Relaxed structures from a DFT study of interstitial H near the interface of Al2O3 on As-terminated In0.5Ga0.5As(001)

They can include metastable forms and reference structures, such as a clean host or a free molecule. Learned potentials proposed many of the starting structures, and made any amorphous part.

A periodic cell (Al58As56Ga24H5In24O81, charge +1), relaxed in HSE06:
248
Lattice="11.849 0 0 0 11.7451 0 -0.5169 -0.4714 31.2563" pbc="T T T"
As 0.865 0.728 0.226
As 7.973 1.802 0.239
As 4.165 4.746 0.212
As 8.176 7.772 0.246
As 10.679 4.833 0.375
H 5.184 5.867 0.41
As 0.679 6.5 0.48
As 3.448 9.344 0.693
As 9.699 9.675 0.66
In 5.825 8.734 1.541
In 11.818 2.774 1.589
Ga 2.641 11.508 1.596
In 5.776 3.036 1.699
Ga 9.067 5.954 1.85
Ga 8.668 11.671 1.817
Ga 2.636 5.741 1.911
In 11.768 8.6 1.912
As 4.165 1.328 2.967
As 7.464 4.442 3.124
As 10.149 1.387 3.16
As 4.226 7.205 3.172
As 7.281 10.167 3.212
As 1.444 4.129 3.297
As 1.434 10.159 3.319
As 10.183 7.293 3.516
In 5.689 -0.064 4.633
Ga 8.738 2.828 4.613
Ga 2.896 2.736 4.669
In 5.756 5.734 4.694
Ga 2.855 8.659 4.686
In 11.643 11.63 4.721
In 11.753 5.653 4.796
Ga 8.683 8.752 4.778
As 1.476 1.314 6.14
As 7.344 1.37 6.085
As 4.175 10.17 6.146
As 4.213 4.215 6.157
As 10.067 4.238 6.178
As 1.488 7.202 6.167
As 7.319 7.233 6.171
As 10.073 10.183 6.212
Ga 8.698 -0.082 7.614
In 11.718 2.785 7.617
Ga 2.828 5.713 7.605
Ga 8.706 5.759 7.621
In 11.699 8.664 7.632
Ga 2.805 11.6 7.642
In 5.793 2.782 7.66
In 5.754 8.713 7.657
As 4.181 1.316 9.115
As 10.094 1.34 9.072
As 1.439 4.285 9.076
As 7.351 4.302 9.105
As 4.165 7.188 9.07
As 10.076 7.214 9.095
As 1.435 10.14 9.104
As 7.359 10.194 9.097
Ga 2.805 2.817 10.543
Ga 8.748 2.828 10.528
Ga 2.794 8.628 10.549
In -0.172 -0.127 10.559
In 5.781 -0.125 10.621
In 5.725 5.747 10.587
In 11.651 5.713 10.558
Ga 8.719 8.719 10.569
As 1.4 1.395 11.995
As 7.387 1.418 12.027
As 1.383 7.184 12.011
As 7.319 7.24 12.013
As 4.204 10.058 11.999
As 10.098 4.22 12.054
As 4.148 4.256 12.067
As 10.104 10.174 12.053
Ga 2.809 -0.146 13.306
Ga 8.67 5.723 13.409
Ga 8.779 -0.009 13.489
Ga 2.691 5.689 13.493
In -0.166 8.665 13.52
In -0.152 2.8 13.606
In 5.811 2.851 13.562
In 5.766 8.647 13.607
As 4.15 1.263 14.793
As 1.446 10.263 14.828
As 9.986 7.154 14.874
As 7.42 10.281 14.894
As 4.023 7.134 14.952
As 10.143 1.353 15.149
As 1.391 4.267 15.141
As 7.321 4.434 15.061
Ga 8.799 8.796 16.312
Ga 2.857 8.874 16.298
In 5.636 -0.186 16.362
Ga 2.784 2.547 16.404
Ga 8.709 2.946 16.464
In 11.536 5.806 16.485
In -0.072 -0.215 16.61
In 5.517 5.724 16.588
As 0.749 7.997 17.503
As 6.586 7.983 17.501
H 8.432 0.341 17.742
As 7.321 1.376 17.75
As 2.141 0.595 17.78
As 4.569 3.505 17.767
As 10.652 9.49 17.919
As 4.704 9.621 17.873
As 9.988 4.521 18.232
H 1.069 7.7 18.953
Al 2.995 3.918 19.45
O 9.593 -0.237 19.771
Al -0.177 3.734 19.837
O 1.402 4.638 19.756
O 6.877 5.888 19.81
O -0.031 1.951 19.945
Al 6.913 7.838 19.891
Al 8.631 5.716 19.965
Al 1.538 1.037 20.068
Al 7.426 1.746 20.173
O 6.94 9.603 20.189
O 4.472 0.334 20.342
O 8.766 7.489 20.393
Al 10.372 1.073 20.509
O 9.092 2.347 20.506
Al 8.307 10.677 20.518
O 3.81 5.134 20.568
Al 5.593 10.796 20.564
O 2.705 2.468 20.711
O 6.055 2.782 20.717
Al 4.468 1.94 20.794
Al 5.465 5.729 20.846
O 7.085 0.164 20.915
Al 2.139 5.803 21.056
O 5.449 7.495 21.062
O 1.08 -0.13 21.265
O 2.643 7.489 21.416
O 11.126 3.848 21.565
O 8.723 4.98 21.605
O 0.409 6.377 21.579
Al 9.819 8.257 21.655
O -0.328 8.875 21.862
O 9.117 9.887 21.888
Al 9.302 3.338 21.99
Al 4.156 8.294 21.997
O 4.74 10.012 21.995
O 10.446 0.809 22.304
O 6.205 5.126 22.391
Al 1.084 7.842 22.37
Al 0.626 10.392 22.358
O 4.391 2.633 22.526
Al 6.143 3.328 22.463
O 1.941 4.671 22.5
O 7.769 2.573 22.641
Al 0.162 4.979 22.579
Al 2.668 3.103 22.753
Al 7.863 5.922 22.9
O 9.264 7.169 22.975
O 1.902 9.389 23.021
Al 9.713 10.89 23.204
Al 11.325 1.883 23.407
O 1.208 2.306 23.448
Al 4.812 10.978 23.536
O 10.059 3.091 23.663
O 4.107 7.686 23.705
O 5.905 0.743 23.777
O 11.397 10.806 23.8
O 8.459 0.04 24.015
Al 7.481 1.511 24.017
O 3.547 0.511 24.102
O 1.275 7.27 24.066
O 7.068 7.119 24.173
O 6.095 3.133 24.322
O -0.384 5.19 24.265
O 8.245 4.9 24.381
O 6.153 10.022 24.36
Al 4.653 1.915 24.478
Al 2.585 8.545 24.529
Al 8.775 7.736 24.59
O 9.035 9.454 24.563
O 3.233 3.263 24.66
Al 9.923 4.447 24.831
Al 5.398 7.157 24.764
O 3.753 9.953 24.762
Al 7.714 10.491 24.997
O -0.31 1.491 25.187
Al 6.684 4.546 25.159
Al 1.537 2.4 25.276
O 5.166 5.459 25.331
Al 0.877 6.021 25.259
Al -0.215 -0.298 25.423
Al 2.975 -0.329 25.601
O 8.03 1.765 25.765
Al 3.64 4.571 25.847
O 2.525 5.873 25.907
O 9.561 6.923 25.896
Al 5.294 9.845 25.915
O 1.304 10.764 25.916
O 2.473 1.276 26.287
O 5.024 1.899 26.325
O 1.017 3.7 26.279
O 5.323 8.107 26.274
O 2.228 8.454 26.308
Al 9.784 1.758 26.385
O 9.911 3.625 26.361
O 10.196 -0.06 26.454
O 7.042 10.38 26.631
Al 6.67 2.213 26.827
O 6.84 4.003 26.821
O 0.325 6.633 26.829
O 4.301 11.011 26.812
Al 10.649 7.496 27.121
O 11.128 9.202 27.147
Al 1.101 9.553 27.327
Al 2.148 6.959 27.405
O 3.571 3.79 27.499
Al 3.554 1.95 27.58
Al 10.49 10.705 27.924
Al 1.146 3.655 28.016
Al 5.171 7.61 27.983
Al 9.801 3.902 28.14
O 9.69 2.1 28.227
O 3.841 6.492 28.163
Al 6.856 4.984 28.269
O 6.663 6.711 28.312
Al 7.593 10.175 28.317
O 0.297 11.094 28.342
O 7.097 1.669 28.431
O 8.418 8.669 28.426
Al 4.422 10.888 28.548
O 1.845 2.08 28.619
O 1.602 8.299 28.632
O -0.433 4.219 28.669
O 8.536 5.014 28.694
O 1.743 5.293 28.699
O 4.439 9.025 28.746
O 10.377 6.845 28.765
O 9 11.243 28.764
O 4.424 1.036 28.886
Al 3.595 4.914 28.964
Al 8.492 7.03 29.069
O 2.695 10.843 29.074
O 6.165 10.91 29.123
O 5.49 4.381 29.208
Al 1.403 0.408 29.308
Al 8.633 1.175 29.284
Al -0.019 5.844 29.313
Al 6.013 0.881 29.617
Al 2.831 9.104 29.625
H 5.635 4.172 30.14
H 9.562 9.496 30.492

A periodic cell (Al58As56Ga24H5In24O81, net moment 1 μB), relaxed in HSE06:
248
Lattice="11.849 0 0 0 11.7451 0 -0.5169 -0.4714 31.2563" pbc="T T T"
As 0.851 0.693 0.221
As 8.212 1.835 0.238
As 4.094 4.83 0.188
As 8.144 7.722 0.249
As 10.621 4.775 0.372
H 5.205 5.843 0.441
As 0.606 6.463 0.498
As 3.421 9.314 0.684
As 9.669 9.623 0.66
In 5.659 2.835 1.42
In 5.794 8.717 1.547
In 11.786 2.733 1.585
Ga 2.615 11.472 1.624
Ga 8.703 11.657 1.789
Ga 2.598 5.769 1.903
Ga 8.979 5.853 1.856
In 11.704 8.546 1.931
As 4.087 1.299 2.997
As 7.328 4.289 3.008
As 10.151 1.35 3.194
As 4.202 7.191 3.194
As 7.269 10.166 3.191
As 1.421 4.115 3.279
As 1.388 10.103 3.319
As 10.104 7.224 3.506
Ga 8.669 2.806 4.563
In 5.74 5.645 4.632
In 5.642 11.656 4.608
Ga 2.84 2.697 4.671
Ga 2.821 8.629 4.697
In 11.626 11.583 4.739
In 11.709 5.613 4.777
Ga 8.633 8.715 4.762
As 7.306 1.335 6.071
As 4.171 4.188 6.145
As 7.267 7.179 6.142
As 4.143 10.147 6.149
As 1.431 1.286 6.164
As 10.011 4.202 6.157
As 1.442 7.164 6.163
As 10.029 10.139 6.208
Ga 8.657 -0.113 7.597
In 5.757 2.756 7.635
In 11.657 2.758 7.606
Ga 2.793 5.68 7.593
Ga 8.67 5.734 7.597
In 11.661 8.631 7.623
In 5.717 8.666 7.632
Ga 2.777 11.576 7.644
As 4.154 1.296 9.115
As 10.049 1.308 9.071
As 1.398 4.251 9.066
As 7.317 4.274 9.093
As 4.127 7.159 9.067
As 10.038 7.182 9.092
As 1.401 10.109 9.1
As 7.32 10.154 9.083
In 11.648 -0.15 10.546
Ga 2.773 2.795 10.533
Ga 8.71 2.803 10.517
In 11.623 5.687 10.544
Ga 2.762 8.603 10.54
In 5.755 -0.153 10.605
In 5.696 5.72 10.572
Ga 8.687 8.693 10.556
As 1.372 1.37 11.991
As 7.357 1.392 12.023
As 10.069 4.195 12.045
As 1.354 7.156 12.007
As 7.289 7.215 12.007
As 4.175 10.037 11.992
As 10.073 10.152 12.046
As 4.12 4.234 12.062
Ga 2.786 -0.165 13.3
Ga 8.648 5.7 13.398
Ga 8.756 -0.029 13.48
Ga 2.668 5.667 13.487
In -0.192 8.646 13.506
In -0.176 2.781 13.597
In 5.787 2.831 13.552
In 5.742 8.632 13.595
As 4.132 1.244 14.79
As 1.419 10.242 14.819
As 4 7.119 14.945
As 9.962 7.135 14.866
As 7.398 10.265 14.889
As 10.122 1.336 15.146
As 1.372 4.245 15.138
As 7.303 4.414 15.055
Ga 8.778 8.778 16.302
Ga 2.841 8.864 16.287
In 5.62 -0.201 16.363
Ga 2.772 2.529 16.403
Ga 8.691 2.928 16.461
In 11.52 5.793 16.473
In -0.092 -0.232 16.604
In 5.505 5.716 16.574
As 0.729 7.986 17.496
As 6.569 7.975 17.499
H 8.423 0.327 17.753
As 2.124 0.572 17.77
As 7.31 1.362 17.765
As 4.565 3.503 17.752
As 10.63 9.475 17.909
As 4.681 9.606 17.869
As 9.987 4.521 18.239
H 1.043 7.678 18.946
Al 3.01 3.93 19.445
O 9.625 -0.211 19.778
Al -0.161 3.761 19.841
O 1.419 4.661 19.755
O 6.893 5.906 19.812
O -0.013 1.98 19.944
Al 6.929 7.858 19.887
Al 8.645 5.731 19.971
Al 1.553 1.059 20.054
Al 7.445 1.76 20.188
O 6.965 9.629 20.178
O 4.514 0.349 20.344
O 8.782 7.507 20.392
Al 10.397 1.1 20.522
O 9.109 2.369 20.515
Al 8.341 10.694 20.517
O 3.829 5.154 20.558
Al 5.636 10.822 20.598
O 2.73 2.475 20.655
O 6.072 2.794 20.723
Al 4.478 1.957 20.794
Al 5.482 5.752 20.846
O 7.124 0.179 20.942
Al 2.163 5.822 21.051
O 5.471 7.519 21.064
O 1.094 -0.104 21.258
O 2.672 7.509 21.411
O 11.148 3.871 21.573
O 8.738 5.001 21.614
O 0.434 6.4 21.574
Al 9.841 8.272 21.652
O -0.304 8.894 21.851
O 9.142 9.902 21.89
Al 9.318 3.36 22.002
Al 4.181 8.318 22.003
O 4.776 10.035 22.015
O 10.472 0.847 22.315
Al 0.645 10.416 22.349
O 6.217 5.146 22.388
Al 1.113 7.869 22.357
O 4.395 2.663 22.518
Al 6.154 3.347 22.468
O 1.967 4.699 22.502
O 7.786 2.598 22.649
Al 0.184 5.006 22.582
Al 2.702 3.153 22.825
Al 7.871 5.941 22.909
O 9.283 7.19 22.974
O 1.933 9.418 23.005
Al 9.723 10.893 23.224
Al 11.35 1.924 23.411
O 1.235 2.341 23.466
Al 4.838 11.003 23.56
O 10.079 3.128 23.674
O 4.129 7.711 23.709
O 5.925 0.773 23.776
O 11.416 10.816 23.791
O 8.478 0.064 24.022
Al 7.5 1.536 24.027
O 3.574 0.539 24.125
O 1.298 7.306 24.05
O 7.083 7.153 24.162
O 6.106 3.158 24.32
O -0.363 5.223 24.266
O 8.251 4.925 24.392
O 6.18 10.059 24.387
Al 4.683 1.935 24.51
Al 2.608 8.578 24.525
Al 8.788 7.762 24.586
O 9.052 9.482 24.564
O 3.261 3.292 24.679
Al 9.938 4.49 24.845
Al 5.418 7.178 24.775
O 3.78 9.979 24.775
Al 7.74 10.524 25.029
O -0.279 1.511 25.183
Al 6.699 4.551 25.186
Al 1.549 2.409 25.305
O 5.188 5.481 25.342
Al 0.893 6.072 25.25
Al -0.185 -0.279 25.408
Al 3.007 -0.303 25.626
O 8.045 1.781 25.773
Al 3.658 4.602 25.874
O 2.533 5.894 25.9
O 9.578 6.942 25.883
Al 5.321 9.868 25.943
O 1.334 10.782 25.896
O 2.505 1.301 26.312
O 5.056 1.924 26.342
O 1.03 3.707 26.298
O 5.35 8.127 26.281
O 2.244 8.47 26.295
O 10.225 -0.049 26.428
Al 9.81 1.776 26.378
O 9.923 3.651 26.362
O 7.062 10.404 26.659
O 6.849 4.004 26.841
O 0.335 6.674 26.811
O 4.329 11.035 26.835
Al 6.702 2.211 26.875
Al 10.655 7.514 27.125
O 11.148 9.218 27.142
Al 1.124 9.569 27.313
Al 2.155 6.979 27.414
O 3.577 3.826 27.52
Al 3.584 1.983 27.618
Al 10.538 10.732 27.907
Al 1.169 3.68 28.033
Al 5.197 7.631 27.994
O 9.752 2.09 28.195
Al 9.821 3.896 28.154
O 3.854 6.525 28.153
Al 6.864 4.972 28.302
O 6.669 6.697 28.308
O 0.353 11.115 28.315
O 8.393 8.659 28.437
Al 7.617 10.192 28.352
O 7.163 1.693 28.47
O 1.878 2.107 28.644
O 1.64 8.348 28.621
Al 4.484 10.948 28.582
O -0.416 4.227 28.684
O 8.552 5.012 28.694
O 1.735 5.351 28.681
O 9.052 11.228 28.737
O 10.382 6.855 28.761
O 4.489 9.064 28.751
O 4.5 1.085 28.896
Al 3.596 4.967 28.993
Al 8.487 7.025 29.081
O 2.755 10.894 29.11
O 5.491 4.39 29.236
O 6.214 10.962 29.177
Al 1.435 0.425 29.33
Al 8.732 1.16 29.301
Al -0.026 5.853 29.339
Al 2.873 9.144 29.625
Al 6.08 0.948 29.712
H 5.615 4.118 30.154
H 9.557 9.434 30.497

A periodic cell (Al58As56Ga24H5In24O81, charge -1), relaxed in HSE06:
248
Lattice="11.849 0 0 0 11.7451 0 -0.5169 -0.4714 31.2563" pbc="T T T"
As 0.939 0.724 0.226
As 7.927 1.971 0.249
As 4.066 4.634 0.248
As 8.085 7.693 0.282
As 10.628 4.808 0.425
H 5.153 5.677 0.46
As 0.641 6.464 0.529
As 3.457 9.321 0.624
As 9.549 9.65 0.665
In 5.776 8.679 1.549
In 11.765 2.717 1.57
Ga 2.654 11.445 1.6
In 5.748 2.876 1.679
Ga 8.454 11.711 1.741
Ga 2.582 5.654 1.947
Ga 8.977 5.906 1.881
In 11.657 8.586 1.881
As 4.103 1.283 3.023
As 10.051 1.336 3.107
As 7.359 4.384 3.126
As 4.157 7.161 3.179
As 7.212 10.132 3.224
As 1.356 4.07 3.33
As 1.373 10.107 3.289
As 10.118 7.263 3.525
Ga 8.673 2.799 4.573
Ga 2.828 2.692 4.68
In 5.692 5.697 4.688
Ga 2.781 8.614 4.667
In 5.632 11.634 4.65
In 11.57 11.592 4.657
In 11.683 5.622 4.795
Ga 8.624 8.727 4.771
As 1.396 1.262 6.13
As 7.298 1.337 6.084
As 4.101 10.125 6.147
As 4.151 4.183 6.163
As 9.995 4.2 6.17
As 1.427 7.164 6.171
As 7.257 7.202 6.168
As 10.024 10.159 6.201
Ga 8.651 -0.108 7.599
In 5.744 2.752 7.643
In 11.656 2.751 7.592
Ga 2.774 5.679 7.599
Ga 8.645 5.729 7.604
In 11.643 8.638 7.614
In 5.694 8.68 7.643
Ga 2.736 11.561 7.627
As 4.123 1.285 9.095
As 10.044 1.312 9.067
As 1.383 4.245 9.062
As 7.297 4.273 9.1
As 4.112 7.156 9.068
As 10.021 7.185 9.081
As 1.377 10.105 9.103
As 7.306 10.164 9.082
In 11.631 -0.15 10.55
Ga 2.757 2.787 10.525
Ga 8.7 2.802 10.511
In 11.603 5.684 10.53
Ga 2.745 8.599 10.536
Ga 8.667 8.691 10.549
In 5.734 -0.145 10.595
In 5.677 5.722 10.579
As 1.358 1.371 11.987
As 7.34 1.394 12.01
As 10.058 4.193 12.033
As 1.337 7.145 11.99
As 7.277 7.215 12.005
As 4.161 10.038 11.975
As 10.05 10.15 12.035
As 4.106 4.222 12.053
Ga 2.777 -0.167 13.29
Ga 8.637 5.692 13.39
Ga 8.736 -0.027 13.472
Ga 2.65 5.655 13.474
In -0.214 8.633 13.482
In -0.193 2.784 13.594
In 5.778 2.831 13.553
In 5.729 8.643 13.585
As 4.128 1.236 14.779
As 1.392 10.233 14.777
As 3.983 7.122 14.905
As 9.949 7.128 14.852
As 7.38 10.275 14.883
As 7.301 4.412 15.047
As 10.095 1.341 15.134
As 1.357 4.242 15.129
Ga 2.83 8.874 16.243
Ga 8.755 8.772 16.283
In 5.614 -0.187 16.381
Ga 2.763 2.514 16.394
Ga 8.675 2.929 16.485
In 5.494 5.736 16.537
In 11.505 5.791 16.469
In -0.117 -0.241 16.566
As 0.721 7.99 17.465
As 6.554 7.986 17.486
As 2.099 0.529 17.72
As 4.56 3.545 17.691
H 8.421 0.329 17.761
As 7.309 1.363 17.804
As 4.644 9.599 17.829
As 10.613 9.47 17.876
As 9.99 4.524 18.244
H 1.036 7.697 18.917
Al 3.022 3.977 19.396
O 1.425 4.698 19.738
O 9.652 -0.213 19.757
O 6.896 5.943 19.795
O 0.01 1.993 19.931
Al -0.141 3.777 19.856
Al 6.931 7.889 19.883
Al 1.57 1.059 20.009
Al 8.644 5.752 19.972
O 6.97 9.665 20.169
O 4.577 0.351 20.311
Al 7.476 1.782 20.253
O 2.767 2.463 20.433
O 8.788 7.527 20.389
Al 10.431 1.09 20.515
O 9.159 2.374 20.508
O 3.835 5.199 20.514
Al 8.376 10.703 20.519
Al 4.469 1.967 20.738
O 6.066 2.807 20.683
Al 5.689 10.861 20.688
Al 5.484 5.792 20.834
O 7.182 0.192 21
Al 2.16 5.864 21.028
O 5.466 7.559 21.054
O 1.128 -0.097 21.241
O 2.664 7.546 21.403
O 11.175 3.902 21.579
O 8.753 5.007 21.601
O 0.422 6.417 21.584
Al 9.856 8.268 21.662
O -0.293 8.911 21.835
O 9.152 9.897 21.887
Al 9.35 3.371 21.999
Al 4.172 8.346 22.014
O 4.78 10.06 22.048
O 10.524 0.81 22.293
Al 0.648 10.435 22.349
O 4.35 2.702 22.433
Al 6.134 3.371 22.424
O 6.236 5.171 22.352
Al 1.109 7.884 22.372
O 2.014 4.799 22.5
O 7.78 2.599 22.573
Al 0.208 5.027 22.623
Al 2.754 3.29 22.91
Al 7.904 5.93 22.925
O 9.302 7.187 22.984
O 1.938 9.434 23.017
Al 11.428 1.91 23.347
Al 9.72 10.838 23.269
O 1.27 2.477 23.361
Al 4.822 11.006 23.614
O 5.916 0.784 23.718
O 10.112 3.07 23.654
O 4.129 7.738 23.713
O 11.414 10.759 23.813
O 8.467 0.04 24.047
Al 7.501 1.529 23.955
O 1.266 7.319 24.066
O 3.585 0.541 24.162
O 6.058 3.194 24.231
O 7.1 7.138 24.175
O -0.379 5.206 24.311
O 8.292 4.896 24.393
O 6.141 10.062 24.421
Al 4.704 1.943 24.512
Al 2.598 8.593 24.548
O 9.059 9.47 24.528
Al 8.811 7.745 24.612
O 3.278 3.325 24.676
Al 5.422 7.181 24.777
Al 9.955 4.349 24.893
O 3.773 9.981 24.857
O -0.031 1.431 25.022
Al 7.721 10.468 25.021
Al 6.692 4.54 25.156
Al 1.532 2.396 25.264
O 5.164 5.484 25.274
Al 0.845 6.121 25.309
Al -0.132 -0.261 25.399
O 8.01 1.968 25.61
Al 3.044 -0.289 25.694
Al 3.65 4.655 25.855
O 2.499 5.923 25.933
O 1.359 10.781 25.94
O 9.585 7.013 25.951
Al 5.33 9.825 26.031
O 2.511 1.323 26.301
O 5.052 1.964 26.31
O 1.011 3.693 26.276
O 5.323 8.062 26.314
O 2.214 8.467 26.297
O 9.946 3.529 26.443
O 10.313 0.066 26.47
Al 9.538 1.726 26.529
O 7.117 10.142 26.635
O 6.813 4.03 26.781
Al 6.708 2.192 26.911
O 0.321 6.73 26.889
O 4.423 11.102 26.898
Al 10.61 7.553 27.245
H 7.394 0.689 27.33
O 11.138 9.267 27.273
Al 1.127 9.581 27.338
Al 3.571 2.06 27.539
O 3.533 3.873 27.468
Al 2.158 7.022 27.46
Al 1.129 3.654 28.01
Al 10.611 10.854 27.992
Al 5.247 7.567 28.053
O 3.813 6.548 28.249
O 9.36 1.976 28.295
Al 9.718 3.733 28.276
Al 7.686 10.018 28.322
Al 6.763 4.671 28.421
O 6.589 6.47 28.42
O 0.466 11.147 28.369
O 8.345 8.442 28.459
O 1.891 2.129 28.633
O 1.784 8.475 28.642
O 6.925 2.483 28.695
O -0.475 4.085 28.722
O 1.684 5.293 28.728
O 9.052 11.113 28.748
Al 4.767 11.236 28.661
O 8.492 4.912 28.771
O 10.355 6.746 28.821
O 4.725 9.119 28.772
O 4.517 1.362 28.903
Al 7.912 0.877 28.998
Al 3.595 4.926 29
Al 8.393 6.802 29.068
O 6.518 11.16 29.069
O 3.005 11.044 29.202
Al 1.571 0.46 29.349
O 5.298 4.216 29.332
Al -0.088 5.72 29.371
Al 3.093 9.267 29.568
Al 5.562 2.464 29.834
H 9.436 9.397 30.491

A periodic cell (Al58As56Ga24H5In24O81, charge -1), relaxed in HSE06:
248
Lattice="11.849 0 0 0 11.7451 0 -0.5169 -0.4714 31.2563" pbc="T T T"
As 0.914 0.726 0.239
As 7.939 2.054 0.244
As 4.135 4.717 0.209
As 8.114 7.744 0.294
As 10.631 4.829 0.404
H 5.233 5.752 0.4
As 0.639 6.491 0.464
As 3.44 9.328 0.661
As 9.591 9.691 0.666
In 5.784 8.718 1.55
In 11.793 2.756 1.563
Ga 2.642 11.465 1.611
In 5.704 2.945 1.664
Ga 8.51 0.001 1.752
Ga 2.603 5.724 1.879
Ga 9 5.932 1.878
In 11.695 8.595 1.87
As 4.107 1.307 3.013
As 10.079 1.384 3.112
As 7.37 4.404 3.111
As 4.177 7.189 3.175
As 7.234 10.173 3.212
As 1.403 4.124 3.29
As 1.379 10.125 3.304
As 10.142 7.289 3.518
Ga 8.681 2.828 4.578
In 5.648 11.668 4.644
Ga 2.838 2.728 4.668
In 5.704 5.716 4.685
Ga 2.801 8.636 4.673
In 11.579 11.616 4.666
In 11.715 5.645 4.779
Ga 8.644 8.754 4.765
As 1.41 1.295 6.122
As 7.311 1.363 6.085
As 4.122 10.153 6.143
As 4.164 4.204 6.162
As 10.019 4.23 6.159
As 1.445 7.185 6.172
As 7.273 7.227 6.157
As 10.034 10.182 6.205
Ga 8.662 -0.085 7.606
In 5.756 2.777 7.649
In 11.669 2.777 7.596
Ga 2.789 5.702 7.604
Ga 8.665 5.755 7.6
In 5.712 8.704 7.643
In 11.659 8.66 7.617
Ga 2.753 11.59 7.623
As 4.138 1.307 9.099
As 10.059 1.335 9.069
As 1.397 4.269 9.067
As 7.316 4.298 9.097
As 4.13 7.179 9.069
As 10.037 7.207 9.083
As 1.395 10.132 9.099
As 7.32 10.185 9.087
Ga 2.771 2.808 10.533
Ga 8.713 2.825 10.518
In 11.617 5.708 10.542
Ga 2.761 8.624 10.54
In 5.747 -0.126 10.605
In 11.647 -0.129 10.554
In 5.696 5.744 10.584
Ga 8.683 8.712 10.558
As 1.371 1.39 11.993
As 7.355 1.414 12.017
As 10.07 4.213 12.042
As 1.351 7.174 11.997
As 7.293 7.235 12.013
As 4.176 10.056 11.985
As 10.069 10.168 12.042
As 4.123 4.242 12.055
Ga 2.791 -0.147 13.3
Ga 8.649 5.711 13.406
Ga 8.753 -0.01 13.483
Ga 2.667 5.677 13.475
In -0.197 8.659 13.504
In -0.184 2.796 13.607
In 5.791 2.848 13.564
In 5.745 8.66 13.601
As 4.138 1.254 14.789
As 1.414 10.259 14.801
As 4.001 7.132 14.914
As 9.965 7.146 14.865
As 7.394 10.295 14.894
As 1.372 4.263 15.127
As 7.311 4.425 15.061
As 10.111 1.35 15.151
Ga 8.767 8.788 16.298
Ga 2.85 8.882 16.255
In 5.627 -0.164 16.396
Ga 2.778 2.548 16.401
Ga 8.686 2.938 16.5
In 11.521 5.798 16.481
In -0.088 -0.218 16.601
In 5.501 5.743 16.562
As 0.741 7.995 17.472
As 6.569 7.992 17.491
As 4.569 3.544 17.717
H 8.414 0.354 17.778
As 2.124 0.584 17.762
As 7.303 1.391 17.824
As 4.665 9.611 17.837
As 10.637 9.481 17.889
As 10.014 4.507 18.238
H 1.06 7.704 18.924
Al 3.039 3.941 19.447
O 9.632 -0.217 19.718
O 1.439 4.659 19.762
O 6.895 5.915 19.777
Al -0.137 3.761 19.88
Al 8.644 5.732 19.949
Al 6.932 7.861 19.894
O 0.015 1.975 19.97
Al 1.586 1.057 20.072
O 6.965 9.639 20.165
Al 7.464 1.774 20.29
O 4.558 0.334 20.369
O 8.795 7.503 20.369
Al 10.413 1.072 20.498
O 9.153 2.36 20.518
O 3.846 5.159 20.549
Al 8.371 10.68 20.494
O 2.782 2.47 20.599
Al 5.679 10.827 20.693
O 6.059 2.792 20.752
Al 5.501 5.752 20.848
Al 4.494 1.934 20.851
O 7.174 0.165 20.984
O 5.477 7.521 21.048
Al 2.176 5.833 21.064
O 1.167 -0.124 21.268
O 2.703 7.5 21.456
O 11.156 3.904 21.591
O 8.745 4.981 21.564
O 0.442 6.399 21.59
Al 9.899 8.248 21.627
O -0.248 8.895 21.804
O 9.183 9.875 21.839
Al 9.341 3.36 22.011
Al 4.225 8.285 22.075
O 4.785 10.019 22.052
O 10.513 0.747 22.265
O 6.25 5.139 22.357
Al 1.132 7.862 22.384
Al 0.683 10.399 22.362
Al 6.174 3.37 22.514
O 1.996 4.756 22.518
O 7.791 2.559 22.601
O 4.386 2.679 22.551
Al 0.198 5.019 22.639
Al 2.702 3.212 22.842
Al 7.931 5.937 22.882
O 9.414 7.148 22.943
O 1.961 9.396 23.045
Al 9.735 10.848 23.208
Al 11.401 1.842 23.339
O 1.228 2.402 23.318
Al 4.802 10.988 23.598
O 5.888 0.781 23.697
O 10.099 3.009 23.661
O 4.194 7.71 23.778
O 11.419 10.723 23.796
O 7.12 7.258 23.898
O 8.479 0.056 23.984
Al 7.465 1.519 24.005
O 3.548 0.504 24.145
O 1.259 7.294 24.081
O 8.314 4.883 24.33
O -0.398 5.171 24.329
Al 4.65 1.942 24.446
O 6.171 3.161 24.357
O 6.146 10.086 24.403
Al 8.822 7.748 24.521
O 9.064 9.481 24.477
Al 2.649 8.528 24.563
O 3.172 3.237 24.66
Al 5.551 7.08 24.842
Al 9.93 4.314 24.873
O 3.777 9.958 24.861
O -0.053 1.364 25.006
Al 7.738 10.489 24.964
O 4.962 5.38 25.115
Al 1.505 2.33 25.24
Al 6.684 4.741 25.246
Al 0.767 6.144 25.33
Al -0.138 -0.323 25.39
Al 3.027 -0.331 25.688
O 7.891 1.611 25.812
Al 3.538 4.591 25.799
H 6.926 6.241 25.929
O 9.607 7.042 25.877
O 1.346 10.707 25.942
O 2.386 5.846 25.978
Al 5.334 9.825 25.988
O 2.435 1.243 26.318
O 4.919 1.9 26.261
O 0.945 3.586 26.285
O 5.334 8.084 26.337
O 2.229 8.398 26.316
O 9.82 3.453 26.422
O 10.321 0.023 26.488
Al 9.519 1.653 26.587
O 7.146 10.242 26.6
Al 6.534 2.258 26.754
O 6.745 3.987 26.821
O 0.259 6.71 26.948
O 4.415 11.057 26.904
Al 10.528 7.562 27.242
O 11.137 9.243 27.278
Al 1.131 9.516 27.334
O 3.501 3.816 27.449
Al 3.492 1.998 27.539
Al 2.136 6.952 27.476
Al 1.084 3.607 28.003
Al 10.636 10.818 27.994
Al 5.195 7.591 28.058
O 3.821 6.487 28.239
Al 9.662 3.698 28.27
Al 7.703 9.979 28.256
O 6.879 1.919 28.418
O 9.366 1.919 28.356
Al 6.72 4.834 28.352
O 8.409 8.421 28.364
O 0.471 11.103 28.393
O 6.544 6.562 28.56
O 1.853 2.1 28.655
O 11.322 4.084 28.678
O 1.669 5.245 28.714
O 1.769 8.416 28.66
O 9.058 11.082 28.732
Al 4.75 11.162 28.661
O 8.435 4.895 28.752
O 10.302 6.732 28.823
O 4.683 9.114 28.82
O 4.44 1.291 28.908
Al 3.602 4.849 28.961
O 6.548 11.1 29.038
Al 8.407 6.827 29.109
Al 7.998 0.76 29.203
O 5.411 4.046 29.239
O 2.977 11.004 29.22
Al -0.102 5.727 29.285
Al 1.558 0.427 29.363
Al 3.043 9.242 29.598
Al 5.669 2.304 29.676
H 9.474 9.432 30.489
